Relaxed surfaces of AlZnSc2Au4 (P4/mmm)

Miller indices refer to the conventional cell with roughly a = 4.6 Å, c = 6.5 Å. A slab's termination, or an adsorbate's site, needn't be the most stable one. Unless it was free, the lattice is the bulk crystal's, which may come from another functional.

A (100) slab (3 Al, 12 Au, 6 Sc and 3 Zn atoms), relaxed in r2SCAN with the first 8 atoms held:
24
Lattice="4.6174 0 0 0 6.5537 0 0 0 26.4436" pbc="T T F"
Al 0 0 12.067
Au 2.309 1.624 12.067
Sc 0 3.277 12.067
Au 2.309 4.929 12.067
Sc 2.309 0 14.376
Au 0 1.624 14.376
Zn 2.309 3.277 14.376
Au 0 4.929 14.376
Au 2.309 1.566 7.446
Sc 0 3.277 7.402
Au 2.309 4.988 7.446
Al 0 0 7.554
Au 0 1.692 9.75
Zn 2.309 3.277 9.726
Au 0 4.862 9.75
Sc 2.309 0 9.757
Al 0 0 16.715
Au 2.309 1.549 16.697
Sc 0 3.277 16.674
Au 2.309 5.005 16.697
Zn 2.309 3.277 18.84
Au 0 1.648 18.916
Au 0 4.906 18.916
Sc 2.309 0 19.063

A (112) slab (5 Al, 20 Au, 10 Sc and 5 Zn atoms), relaxed in r2SCAN:
40
Lattice="6.5301 0 0 0 9.2517 0 0 0 24.1714" pbc="T T F"
Au 1.773 0.016 7.391
Au 4.757 0.016 7.391
Sc 0 2.256 7.417
Sc 0 7.064 7.406
Zn 3.265 2.418 7.598
Au 1.552 4.682 7.57
Au 4.978 4.682 7.57
Al 3.265 6.896 7.572
Zn 0 0.023 9.728
Sc 3.265 0.043 9.734
Au 1.57 6.977 9.747
Au 4.96 6.977 9.747
Au 1.558 2.351 9.763
Au 4.972 2.351 9.763
Al 0 4.672 9.807
Sc 3.265 4.654 9.775
Au 1.654 0.033 12.086
Au 4.876 0.033 12.086
Sc 0 2.338 12.086
Al 3.265 2.338 12.086
Au 1.654 4.643 12.086
Au 4.876 4.643 12.086
Sc 0 6.964 12.086
Zn 3.265 6.964 12.086
Al 0 0.004 14.364
Sc 3.265 0.022 14.397
Au 1.558 2.325 14.409
Au 4.972 2.325 14.409
Sc 3.265 4.633 14.438
Zn 0 4.653 14.443
Au 1.57 6.951 14.424
Au 4.96 6.951 14.424
Zn 3.265 2.258 16.573
Al 3.265 7.032 16.599
Au 1.552 9.246 16.601
Au 4.978 9.246 16.601
Sc 0 2.42 16.754
Au 1.773 4.66 16.781
Au 4.757 4.66 16.781
Sc 0 6.863 16.765

A (101) slab (6 Al, 24 Au, 12 Sc and 6 Zn atoms), relaxed in r2SCAN:
48
Lattice="8.017 0 0 0 9.2349 0 0 0 26.224" pbc="T T F"
Al 7.982 0.049 7.864
Zn 3.993 6.935 7.854
Au 1.319 7.041 8.257
Au 5.358 9.187 8.503
Au 1.277 2.208 8.626
Au 5.316 4.704 8.614
Sc 2.667 4.693 9.219
Sc 6.661 2.291 9.315
Sc 6.702 6.988 9.262
Sc 2.607 9.146 9.339
Au 3.951 2.287 9.948
Au 0.014 4.648 9.921
Au 4.057 7.003 10.608
Au 7.943 9.196 10.626
Al 5.435 4.583 11.229
Zn 1.303 6.875 11.173
Al 5.279 0.033 11.272
Zn 1.362 2.311 11.309
Au 2.827 4.724 12.031
Au 6.671 2.26 12.119
Au 6.706 6.867 12.099
Au 2.571 9.145 12.217
Sc 0.117 4.567 12.842
Sc 3.948 2.318 12.874
Sc 4.107 6.935 13.35
Sc 7.938 9.185 13.382
Au 5.484 4.528 14.007
Au 1.35 2.249 14.125
Au 1.384 6.877 14.105
Au 5.229 0.106 14.193
Zn 6.694 6.928 14.915
Al 2.777 4.651 14.952
Al 2.621 9.201 14.995
Zn 6.753 2.257 15.051
Au 3.999 2.386 15.616
Au 0.112 4.578 15.598
Au 0.025 0.031 16.303
Au 4.105 6.905 16.276
Sc 5.449 4.529 16.885
Sc 1.394 6.908 16.909
Sc 5.389 0.076 17.005
Sc 1.353 2.371 16.962
Au 2.74 0.086 17.61
Au 6.779 6.826 17.598
Au 2.697 4.569 17.721
Au 6.737 2.424 17.967
Zn 4.063 2.318 18.37
Al 0.074 4.667 18.361

A (201) slab (10 Al, 40 Au, 20 Sc and 10 Zn atoms), relaxed in r2SCAN:
80
Lattice="9.2349 0 0 0 13.897 0 0 0 25.7878" pbc="T T F"
Zn 2.284 2.444 7.84
Sc 9.077 9.411 7.834
Au 7.078 11.344 7.872
Au 2.22 10.84 8.05
Au 0.032 3.922 8.37
Au 4.54 3.919 8.376
Au 2.352 13.738 8.401
Sc 2.287 5.424 8.514
Al 0.066 12.393 8.566
Al 4.647 12.408 8.611
Sc 6.91 5.445 8.756
Au 9.222 6.935 8.927
Au 4.585 6.97 9.043
Au 4.725 9.824 9.166
Au 6.885 0.001 9.277
Sc 0.139 1.413 9.527
Sc 4.443 1.383 9.532
Zn 2.282 8.48 9.498
Zn 6.959 8.377 9.722
Au 6.906 2.843 9.85
Au 0.116 10.108 10.445
Au 2.285 3.161 10.508
Sc 6.791 11.356 10.549
Sc 2.517 11.58 10.613
Al 4.62 4.686 10.846
Al 9.217 4.641 10.869
Au 2.332 6.123 11.187
Au 0.004 13.03 11.209
Au 6.881 6.199 11.434
Au 4.687 13.105 11.404
Zn 2.295 0.637 11.682
Sc 0.064 7.69 11.717
Sc 4.535 7.907 11.669
Zn 6.962 0.721 11.893
Au 0.05 2.187 12.306
Au 4.499 2.28 12.267
Au 6.907 9.231 12.382
Au 2.32 9.433 12.457
Sc 6.903 3.7 12.651
Al 4.623 10.787 12.821
Al 0.005 10.87 12.967
Sc 2.286 4.06 13.137
Au 6.938 12.224 13.331
Au 2.289 12.427 13.406
Au 9.117 5.48 13.521
Au 4.668 5.574 13.482
Zn 2.345 7.04 13.894
Sc 4.682 0.07 14.071
Zn 6.912 7.123 14.106
Sc 9.152 13.751 14.119
Au 2.264 1.561 14.354
Au 0.07 8.552 14.384
Au 6.95 1.637 14.601
Au 4.621 8.627 14.579
Al 0.002 3.075 14.941
Al 4.599 3.119 14.919
Sc 7.135 10.078 15.175
Sc 2.173 10.302 15.239
Au 6.902 4.599 15.279
Au 4.733 11.549 15.343
Au 2.288 4.917 15.938
Zn 2.341 13.28 16.065
Sc 4.757 6.347 16.26
Sc 9.061 6.378 16.255
Zn 6.899 13.177 16.29
Au 2.267 7.759 16.511
Au 0.107 11.833 16.622
Au 9.202 0.79 16.745
Au 4.605 0.825 16.861
Sc 2.293 2.316 17.032
Al 0.03 9.25 17.177
Al 4.683 9.264 17.222
Sc 6.904 2.336 17.274
Au 4.65 3.838 17.418
Au 9.158 3.842 17.411
Au 6.969 7.919 17.387
Au 6.837 10.818 17.738
Zn 6.902 5.316 17.947
Au 2.461 10.313 17.915
Sc 4.46 12.246 17.954

A (102) slab (4 Al, 16 Au, 8 Sc and 4 Zn atoms), relaxed in r2SCAN with the first 16 atoms held:
32
Lattice="4.6174 0 0 0 11.3241 0 0 0 24.276" pbc="T T F"
Zn 2.309 0.014 10.134
Au 2.309 2.853 10.145
Sc 2.309 5.676 10.134
Au 2.309 8.499 10.122
Au 0 0.97 11.481
Al 0 3.793 11.47
Au 0 6.616 11.458
Sc 0 9.455 11.47
Sc 2.309 1.91 12.806
Au 2.309 4.733 12.795
Zn 2.309 7.572 12.806
Au 2.309 10.411 12.817
Al 0 0.027 14.142
Au 0 2.85 14.131
Sc 0 5.689 14.142
Au 0 8.529 14.154
Zn 2.309 3.842 7.616
Au 2.309 6.72 7.62
Sc 2.309 9.545 7.569
Au 2.309 1.052 7.692
Au 0 5.049 8.034
Au 0 10.566 8.637
Sc 0 2.207 8.66
Al 0 7.716 8.684
Au 2.309 0.791 15.637
Sc 2.309 9.194 15.584
Zn 2.309 3.682 15.659
Au 2.309 6.456 16.457
Au 0 10.349 16.581
Sc 0 1.89 16.69
Au 0 4.743 16.653
Al 0 7.588 16.683

A (312) slab (8 Al, 32 Au, 16 Sc and 8 Zn atoms), relaxed in r2SCAN with the first 32 atoms held:
64
Lattice="9.2517 0 0 0.0335 11.324 0 0 0 24.2476" pbc="T T F"
Au 2.303 2.816 10.129
Au 6.949 2.832 10.117
Sc 2.321 5.655 10.123
Sc 6.947 5.655 10.123
Au 2.34 8.494 10.117
Au 6.946 8.478 10.129
Al 2.338 11.317 10.123
Zn 6.964 11.317 10.123
Au 4.608 0.927 11.463
Au 9.253 0.943 11.451
Zn 4.626 3.766 11.457
Al 9.252 3.766 11.457
Au 4.644 6.605 11.451
Au 9.25 6.589 11.463
Sc 4.643 9.428 11.457
Sc 9.268 9.428 11.457
Sc 2.305 1.876 12.791
Sc 6.93 1.876 12.791
Au 2.303 4.699 12.796
Au 6.949 4.715 12.785
Zn 2.321 7.538 12.791
Al 6.947 7.538 12.791
Au 2.34 10.377 12.785
Au 6.946 10.361 12.796
Au 4.608 2.809 14.13
Au 9.253 2.825 14.119
Sc 4.626 5.648 14.124
Sc 9.252 5.648 14.124
Au 4.644 8.487 14.119
Au 9.25 8.471 14.13
Al 4.643 11.31 14.124
Zn 9.268 11.31 14.124
Zn 2.322 3.8 7.606
Al 6.919 3.767 7.574
Au 2.32 6.606 7.613
Au 6.92 6.685 7.604
Sc 2.289 9.464 7.575
Sc 6.984 9.5 7.566
Au 2.307 0.981 7.706
Au 6.943 1.035 7.672
Au 9.2 4.967 7.847
Au 4.669 4.94 7.963
Sc 0.009 2.204 8.649
Zn 9.267 7.703 8.638
Au 4.641 10.491 8.607
Au 9.268 10.596 8.633
Sc 4.619 2.134 8.687
Al 4.624 7.636 8.656
Au 6.931 0.708 15.614
Au 2.306 0.812 15.641
Zn 6.932 3.601 15.609
Al 2.323 3.668 15.592
Sc 6.938 9.1 15.599
Sc 2.328 9.169 15.561
Au 2.278 6.363 16.285
Au 6.999 6.337 16.4
Au 4.64 10.322 16.542
Au 0.027 4.618 16.644
Au 4.627 4.697 16.635
Zn 4.625 7.504 16.642
Au 9.255 10.269 16.576
Sc 4.658 1.839 16.673
Sc 9.215 1.803 16.682
Al 0.028 7.537 16.673

A (211) slab (12 Al, 48 Au, 24 Sc and 12 Zn atoms), relaxed in r2SCAN:
96
Lattice="9.2517 0 0 -4.5756 15.337 0 0 0 26.7172" pbc="T T F"
Sc 2.351 13.34 7.922
Sc -2.249 13.294 7.952
Au 4.676 8.329 8.158
Au -0.018 8.401 8.221
Au 2.319 0.853 8.29
Au 6.94 0.893 8.274
Al 6.934 3.529 8.466
Zn 2.337 3.569 8.547
Al 0.025 11.122 8.597
Zn 4.655 11.27 8.623
Au 0.056 14.494 8.815
Au 4.67 14.471 8.783
Au -0.046 4.722 8.931
Au 2.311 6.353 8.89
Au 6.97 6.471 8.854
Au 4.699 4.71 9.017
Sc 0.028 1.982 9.392
Sc -2.331 9.203 9.44
Sc 2.365 9.151 9.373
Sc 4.611 1.964 9.459
Au 2.318 11.787 10.063
Au -2.264 11.82 10.157
Al 4.614 7.032 10.402
Zn 0.046 7.052 10.494
Zn 2.351 14.701 10.581
Al -2.27 14.758 10.559
Au 0.059 10.001 11.047
Au 4.611 9.996 11.023
Au 2.288 2.176 11.133
Au 6.973 2.161 11.071
Sc 2.3 4.885 11.213
Sc 6.972 4.866 11.171
Sc 4.629 12.823 11.278
Sc 0.061 12.857 11.278
Au 0.01 0.266 11.674
Au 4.599 0.285 11.775
Au 2.348 7.754 11.846
Au 6.949 7.64 11.853
Al 0.002 2.839 12.529
Zn 4.624 2.874 12.527
Al 2.336 10.397 12.531
Zn -2.292 10.322 12.584
Au 4.648 5.522 12.681
Au 0.001 5.453 12.789
Au -2.276 13.108 12.94
Au 2.342 13.096 12.994
Sc -0.005 8.364 13.311
Sc 4.674 8.388 13.28
Sc 2.273 0.656 13.437
Sc 6.952 0.68 13.406
Au 0.029 11.284 13.723
Au 4.648 11.273 13.778
Au 6.946 3.591 13.928
Au 2.299 3.521 14.036
Zn 4.663 14.059 14.134
Zn 2.323 6.169 14.191
Al 6.945 6.205 14.188
Al 0.036 13.983 14.187
Au 4.599 1.29 14.871
Au -0.002 1.404 14.864
Au 2.348 8.758 14.942
Au -2.315 8.777 15.043
Sc 2.31 11.524 15.439
Sc -2.257 11.558 15.439
Sc -0.025 4.177 15.547
Sc 4.647 4.159 15.504
Au -0.026 6.882 15.646
Au 4.66 6.867 15.585
Au -2.24 14.384 15.694
Au 2.313 14.379 15.67
Zn 0.021 9.679 16.137
Zn 6.901 1.992 16.223
Al 4.642 9.623 16.158
Al 2.333 2.012 16.315
Au 4.635 12.561 16.56
Au 0.053 12.594 16.654
Sc 2.336 7.079 17.258
Sc 6.919 7.062 17.326
Sc 0.006 15.229 17.345
Sc 4.703 15.178 17.277
Au 2.248 4.334 17.7
Au 4.636 2.69 17.827
Au 6.994 4.321 17.786
Au -0.023 2.572 17.863
Au -2.299 9.909 17.934
Au 2.315 9.886 17.902
Zn -2.283 13.11 18.094
Al 2.347 13.258 18.12
Zn 4.61 5.474 18.17
Al 0.013 5.514 18.251
Au 0.007 8.15 18.443
Au 4.628 8.191 18.427
Au 6.965 0.642 18.496
Au 2.271 0.715 18.56
Sc 0.021 11.041 18.796
Sc 4.621 11.087 18.766
